Relaxed structures from a DFT study of 1,2,4-triazole adsorbed on bare Cu(111)

They can include metastable forms and reference structures, such as a clean host or a free molecule. Learned potentials proposed many of the starting structures, and made any amorphous part.

A slab (C2Cu64H3N3), relaxed in r2SCAN+rVV10 with the first 32 atoms held:
72
Lattice="10.07 0 0 -5.035 8.7209 0 0 0 27" pbc="T T F"
Cu 0 1.454 5
Cu 2.518 1.454 5
Cu 5.035 1.454 5
Cu 7.553 1.454 5
Cu -1.259 3.634 5
Cu 1.259 3.634 5
Cu 3.776 3.634 5
Cu 6.294 3.634 5
Cu -2.518 5.814 5
Cu 0 5.814 5
Cu 2.518 5.814 5
Cu 5.035 5.814 5
Cu -3.776 7.994 5
Cu -1.259 7.994 5
Cu 1.259 7.994 5
Cu 3.776 7.994 5
Cu 1.259 0.727 7.056
Cu 3.776 0.727 7.056
Cu 6.294 0.727 7.056
Cu 8.811 0.727 7.056
Cu 0 2.907 7.056
Cu 2.518 2.907 7.056
Cu 5.035 2.907 7.056
Cu 7.553 2.907 7.056
Cu -1.259 5.087 7.056
Cu 1.259 5.087 7.056
Cu 3.776 5.087 7.056
Cu 6.294 5.087 7.056
Cu -2.518 7.267 7.056
Cu 0 7.267 7.056
Cu 2.518 7.267 7.056
Cu 5.035 7.267 7.056
Cu 2.479 0.041 9.129
Cu 4.999 0.021 9.093
Cu 7.516 0.021 9.097
Cu 10.033 0.022 9.094
Cu 1.238 2.191 9.125
Cu 3.722 2.192 9.126
Cu 6.257 2.202 9.093
Cu 8.775 2.203 9.092
Cu -0.042 4.382 9.084
Cu 2.481 4.383 9.085
Cu 5.003 4.383 9.088
Cu 7.515 4.382 9.095
Cu -1.296 6.56 9.09
Cu 1.222 6.561 9.098
Cu 3.739 6.561 9.101
Cu 6.258 6.559 9.091
Cu -0.07 1.476 11.113
Cu 5.013 1.477 11.114
Cu 7.507 1.481 11.132
Cu -1.306 3.662 11.124
Cu 1.202 3.692 11.091
Cu 3.739 3.689 11.094
Cu 6.249 3.661 11.127
Cu -2.563 5.838 11.129
Cu -0.048 5.839 11.135
Cu 2.47 5.841 11.14
Cu 4.989 5.84 11.137
Cu -3.838 7.998 11.106
Cu -1.289 7.998 11.107
Cu 1.218 8.016 11.13
Cu 3.725 8.017 11.132
Cu 2.473 1.476 11.283
N 2.45 1.522 13.296
H 2.382 3.558 13.496
N 2.399 2.674 14.002
H -2.544 8.259 13.992
C 2.454 0.588 14.241
C 2.376 2.389 15.308
N 2.41 1.08 15.494
H 2.335 3.147 16.074

A slab (C2Cu64H3N3), relaxed in r2SCAN+rVV10 with the first 32 atoms held:
72
Lattice="10.07 0 0 -5.035 8.7209 0 0 0 27" pbc="T T F"
Cu 0 1.454 5
Cu 2.518 1.454 5
Cu 5.035 1.454 5
Cu 7.553 1.454 5
Cu -1.259 3.634 5
Cu 1.259 3.634 5
Cu 3.776 3.634 5
Cu 6.294 3.634 5
Cu -2.518 5.814 5
Cu 0 5.814 5
Cu 2.518 5.814 5
Cu 5.035 5.814 5
Cu -3.776 7.994 5
Cu -1.259 7.994 5
Cu 1.259 7.994 5
Cu 3.776 7.994 5
Cu 1.259 0.727 7.056
Cu 3.776 0.727 7.056
Cu 6.294 0.727 7.056
Cu 8.811 0.727 7.056
Cu 0 2.907 7.056
Cu 2.518 2.907 7.056
Cu 5.035 2.907 7.056
Cu 7.553 2.907 7.056
Cu -1.259 5.087 7.056
Cu 1.259 5.087 7.056
Cu 3.776 5.087 7.056
Cu 6.294 5.087 7.056
Cu -2.518 7.267 7.056
Cu 0 7.267 7.056
Cu 2.518 7.267 7.056
Cu 5.035 7.267 7.056
Cu 2.479 0.024 9.086
Cu 5.016 0.011 9.126
Cu 7.498 0.012 9.129
Cu 10.036 0.023 9.089
Cu 1.222 2.202 9.094
Cu 3.736 2.201 9.086
Cu 6.26 2.201 9.093
Cu 8.778 2.2 9.094
Cu -0.034 4.38 9.094
Cu 2.48 4.379 9.089
Cu 4.998 4.38 9.097
Cu 7.516 4.381 9.1
Cu -1.294 6.559 9.093
Cu 1.221 6.582 9.13
Cu 3.741 6.56 9.089
Cu 6.258 6.562 9.097
Cu -0.041 1.479 11.129
Cu 2.471 1.48 11.126
Cu 4.978 1.508 11.097
Cu 7.517 1.502 11.112
Cu -1.303 3.659 11.135
Cu 1.216 3.657 11.129
Cu 3.73 3.658 11.134
Cu 6.247 3.665 11.133
Cu -2.568 5.838 11.134
Cu -0.06 5.821 11.113
Cu 2.491 5.817 11.105
Cu 4.994 5.837 11.131
Cu -3.821 8.022 11.134
Cu -1.335 8.016 11.097
Cu 3.761 8.015 11.102
Cu 1.216 8.018 11.29
N 1.186 8.067 13.312
H 4.381 0.365 13.746
H 3.015 7.089 13.883
C 0.252 8.605 14.085
C 2.113 7.592 14.196
N 0.619 8.451 15.359
N 1.804 7.807 15.456
H 5.171 0.025 16.191

A slab (C2Cu64H3N3), relaxed in r2SCAN+rVV10 with the first 32 atoms held:
72
Lattice="10.07 0 0 -5.035 8.7209 0 0 0 27" pbc="T T F"
Cu 0 1.454 5
Cu 2.518 1.454 5
Cu 5.035 1.454 5
Cu 7.553 1.454 5
Cu -1.259 3.634 5
Cu 1.259 3.634 5
Cu 3.776 3.634 5
Cu 6.294 3.634 5
Cu -2.518 5.814 5
Cu 0 5.814 5
Cu 2.518 5.814 5
Cu 5.035 5.814 5
Cu -3.776 7.994 5
Cu -1.259 7.994 5
Cu 1.259 7.994 5
Cu 3.776 7.994 5
Cu 1.259 0.727 7.056
Cu 3.776 0.727 7.056
Cu 6.294 0.727 7.056
Cu 8.811 0.727 7.056
Cu 0 2.907 7.056
Cu 2.518 2.907 7.056
Cu 5.035 2.907 7.056
Cu 7.553 2.907 7.056
Cu -1.259 5.087 7.056
Cu 1.259 5.087 7.056
Cu 3.776 5.087 7.056
Cu 6.294 5.087 7.056
Cu -2.518 7.267 7.056
Cu 0 7.267 7.056
Cu 2.518 7.267 7.056
Cu 5.035 7.267 7.056
Cu 2.479 0.02 9.091
Cu 4.998 0.021 9.094
Cu 7.519 0.021 9.091
Cu 10.033 0.022 9.094
Cu 1.221 2.201 9.093
Cu 3.739 2.201 9.097
Cu 6.257 2.201 9.1
Cu 8.777 2.198 9.091
Cu -0.037 4.402 9.129
Cu 2.481 4.38 9.092
Cu 4.998 4.382 9.097
Cu 7.516 4.38 9.088
Cu -1.277 6.553 9.126
Cu 1.204 6.553 9.128
Cu 3.742 6.564 9.088
Cu 6.254 6.566 9.085
Cu -0.045 1.478 11.128
Cu 2.471 1.479 11.133
Cu 4.989 1.485 11.133
Cu 7.508 1.48 11.136
Cu -1.322 3.639 11.102
Cu 1.229 3.641 11.114
Cu 3.736 3.658 11.131
Cu 6.244 3.659 11.134
Cu -2.596 5.836 11.089
Cu 2.502 5.836 11.101
Cu 4.989 5.842 11.134
Cu -3.825 8.021 11.126
Cu -1.314 8.044 11.111
Cu 1.225 8.046 11.105
Cu 3.733 8.021 11.128
Cu -0.042 5.84 11.289
N -0.096 5.873 13.312
H -2.074 5.163 13.757
H 1.84 6.625 13.871
C -1.117 5.537 14.09
C 0.868 6.28 14.189
N -0.762 5.741 15.36
N 0.501 6.215 15.449
H -1.304 5.591 16.195

A slab (C2Cu64H3N3), relaxed in r2SCAN+rVV10 with the first 32 atoms held:
72
Lattice="10.07 0 0 -5.035 8.7209 0 0 0 27" pbc="T T F"
Cu 0 1.454 5
Cu 2.518 1.454 5
Cu 5.035 1.454 5
Cu 7.553 1.454 5
Cu -1.259 3.634 5
Cu 1.259 3.634 5
Cu 3.776 3.634 5
Cu 6.294 3.634 5
Cu -2.518 5.814 5
Cu 0 5.814 5
Cu 2.518 5.814 5
Cu 5.035 5.814 5
Cu -3.776 7.994 5
Cu -1.259 7.994 5
Cu 1.259 7.994 5
Cu 3.776 7.994 5
Cu 1.259 0.727 7.056
Cu 3.776 0.727 7.056
Cu 6.294 0.727 7.056
Cu 8.811 0.727 7.056
Cu 0 2.907 7.056
Cu 2.518 2.907 7.056
Cu 5.035 2.907 7.056
Cu 7.553 2.907 7.056
Cu -1.259 5.087 7.056
Cu 1.259 5.087 7.056
Cu 3.776 5.087 7.056
Cu 6.294 5.087 7.056
Cu -2.518 7.267 7.056
Cu 0 7.267 7.056
Cu 2.518 7.267 7.056
Cu 5.035 7.267 7.056
Cu 2.499 0.011 9.131
Cu 4.981 0.013 9.125
Cu 7.52 0.025 9.085
Cu 10.033 0.024 9.089
Cu 1.22 2.201 9.089
Cu 3.741 2.202 9.096
Cu 6.26 2.2 9.094
Cu 8.775 2.202 9.094
Cu -0.038 4.377 9.086
Cu 2.48 4.382 9.098
Cu 4.999 4.382 9.1
Cu 7.518 4.38 9.095
Cu -1.297 6.582 9.127
Cu 1.225 6.56 9.083
Cu 3.74 6.563 9.098
Cu 6.258 6.561 9.096
Cu -0.047 1.481 11.126
Cu 2.46 1.506 11.107
Cu 5 1.502 11.112
Cu 7.511 1.479 11.127
Cu -1.302 3.658 11.127
Cu 1.212 3.66 11.134
Cu 3.729 3.667 11.133
Cu 6.25 3.66 11.134
Cu -2.576 5.822 11.113
Cu -0.023 5.817 11.094
Cu 2.473 5.84 11.137
Cu 4.983 5.839 11.133
Cu -3.849 8.018 11.108
Cu 1.247 8.014 11.091
Cu 3.731 8.022 11.135
Cu -1.304 8.021 11.285
N -1.253 8.018 13.298
H 0.52 7.015 13.499
H 2.066 0.293 13.996
N -0.244 7.461 14.004
C -2.054 8.498 14.245
C -0.475 7.627 15.31
N -1.611 8.279 15.497
H 0.194 7.268 16.076

A slab (C2Cu64H3N3), relaxed in rev-vdW-DF2 with the first 32 atoms held:
72
Lattice="10.204 0 0 -5.102 8.8369 0 0 0 27.3591" pbc="T T F"
Cu 0 1.473 5.066
Cu 2.551 1.473 5.066
Cu 5.102 1.473 5.066
Cu 7.653 1.473 5.066
Cu -1.276 3.682 5.066
Cu 1.276 3.682 5.066
Cu 3.826 3.682 5.066
Cu 6.378 3.682 5.066
Cu -2.551 5.891 5.066
Cu 0 5.891 5.066
Cu 2.551 5.891 5.066
Cu 5.102 5.891 5.066
Cu -3.826 8.1 5.066
Cu -1.276 8.1 5.066
Cu 1.276 8.1 5.066
Cu 3.826 8.1 5.066
Cu 1.276 0.737 7.15
Cu 3.826 0.737 7.15
Cu 6.378 0.737 7.15
Cu 8.928 0.737 7.15
Cu 0 2.946 7.15
Cu 2.551 2.946 7.15
Cu 5.102 2.946 7.15
Cu 7.653 2.946 7.15
Cu -1.276 5.155 7.15
Cu 1.276 5.155 7.15
Cu 3.826 5.155 7.15
Cu 6.378 5.155 7.15
Cu -2.551 7.364 7.15
Cu 0 7.364 7.15
Cu 2.552 7.364 7.15
Cu 5.102 7.364 7.15
Cu 2.516 0.041 9.249
Cu 5.07 0.019 9.211
Cu 7.62 0.02 9.215
Cu 10.171 0.02 9.212
Cu 1.26 2.217 9.246
Cu 3.775 2.218 9.245
Cu 6.344 2.23 9.21
Cu 8.896 2.231 9.21
Cu -0.039 4.438 9.202
Cu 2.518 4.439 9.202
Cu 5.075 4.439 9.204
Cu 7.62 4.438 9.214
Cu -1.31 6.645 9.207
Cu 1.242 6.646 9.216
Cu 3.793 6.647 9.219
Cu 6.345 6.644 9.209
Cu 1.225 3.738 11.236
Cu 3.796 3.736 11.236
Cu -0.064 1.492 11.26
Cu 5.087 1.493 11.258
Cu 7.613 1.497 11.28
Cu -1.316 3.707 11.273
Cu 6.339 3.707 11.275
Cu -2.59 5.912 11.277
Cu -0.042 5.914 11.283
Cu 2.51 5.915 11.289
Cu 5.063 5.915 11.284
Cu -3.883 8.101 11.253
Cu -1.299 8.1 11.251
Cu 1.241 8.12 11.278
Cu 3.781 8.121 11.281
Cu 2.513 1.491 11.44
N 2.518 1.555 13.475
H 2.472 3.606 13.645
N 2.494 2.721 14.168
H -2.531 8.405 14.202
C 2.547 0.628 14.438
C 2.511 2.455 15.486
N 2.544 1.142 15.689
H 2.497 3.229 16.248

A slab (C2Cu64H3N3), relaxed in vdW-DF2 with the first 32 atoms held:
72
Lattice="10.6168 0 0 -5.3084 9.1944 0 0 0 28.4661" pbc="T T F"
Cu 0 1.533 5.271
Cu 2.655 1.533 5.271
Cu 5.308 1.533 5.271
Cu 7.963 1.533 5.271
Cu -1.327 3.831 5.271
Cu 1.327 3.831 5.271
Cu 3.981 3.831 5.271
Cu 6.636 3.831 5.271
Cu -2.655 6.13 5.271
Cu 0 6.13 5.271
Cu 2.655 6.13 5.271
Cu 5.308 6.13 5.271
Cu -3.981 8.428 5.271
Cu -1.327 8.428 5.271
Cu 1.327 8.428 5.271
Cu 3.981 8.428 5.271
Cu 1.327 0.766 7.439
Cu 3.981 0.766 7.439
Cu 6.636 0.766 7.439
Cu 9.289 0.766 7.439
Cu 0 3.065 7.439
Cu 2.655 3.065 7.439
Cu 5.308 3.065 7.439
Cu 7.963 3.065 7.439
Cu -1.327 5.363 7.439
Cu 1.327 5.363 7.439
Cu 3.981 5.363 7.439
Cu 6.636 5.363 7.439
Cu -2.655 7.662 7.439
Cu 0 7.662 7.439
Cu 2.655 7.662 7.439
Cu 5.308 7.662 7.439
Cu 2.629 0.041 9.631
Cu 5.286 0.013 9.579
Cu 7.939 0.014 9.586
Cu 10.593 0.014 9.58
Cu 1.324 2.299 9.626
Cu 3.935 2.3 9.627
Cu 6.613 2.315 9.577
Cu 9.266 2.316 9.578
Cu -0.03 4.611 9.572
Cu 2.631 4.612 9.571
Cu 5.292 4.612 9.572
Cu 7.939 4.611 9.586
Cu -1.353 6.907 9.575
Cu 1.303 6.909 9.587
Cu 3.957 6.91 9.589
Cu 6.614 6.906 9.576
Cu -0.056 1.54 11.715
Cu 5.319 1.542 11.712
Cu 7.939 1.548 11.745
Cu -1.352 3.846 11.738
Cu 6.614 3.846 11.74
Cu 1.292 3.884 11.699
Cu 3.97 3.884 11.695
Cu -2.677 6.139 11.741
Cu -0.025 6.142 11.747
Cu 5.286 6.143 11.746
Cu -4.026 8.413 11.71
Cu -1.33 8.41 11.708
Cu 1.31 8.437 11.743
Cu 3.951 8.438 11.745
Cu 2.629 6.146 11.753
Cu 2.632 1.535 11.924
N 2.648 1.591 14.077
H 2.723 3.651 14.29
N 2.7 2.765 14.79
H -2.713 8.803 14.807
C 2.635 0.66 15.039
C 2.715 2.484 16.113
N 2.675 1.165 16.304
H 2.754 3.242 16.876
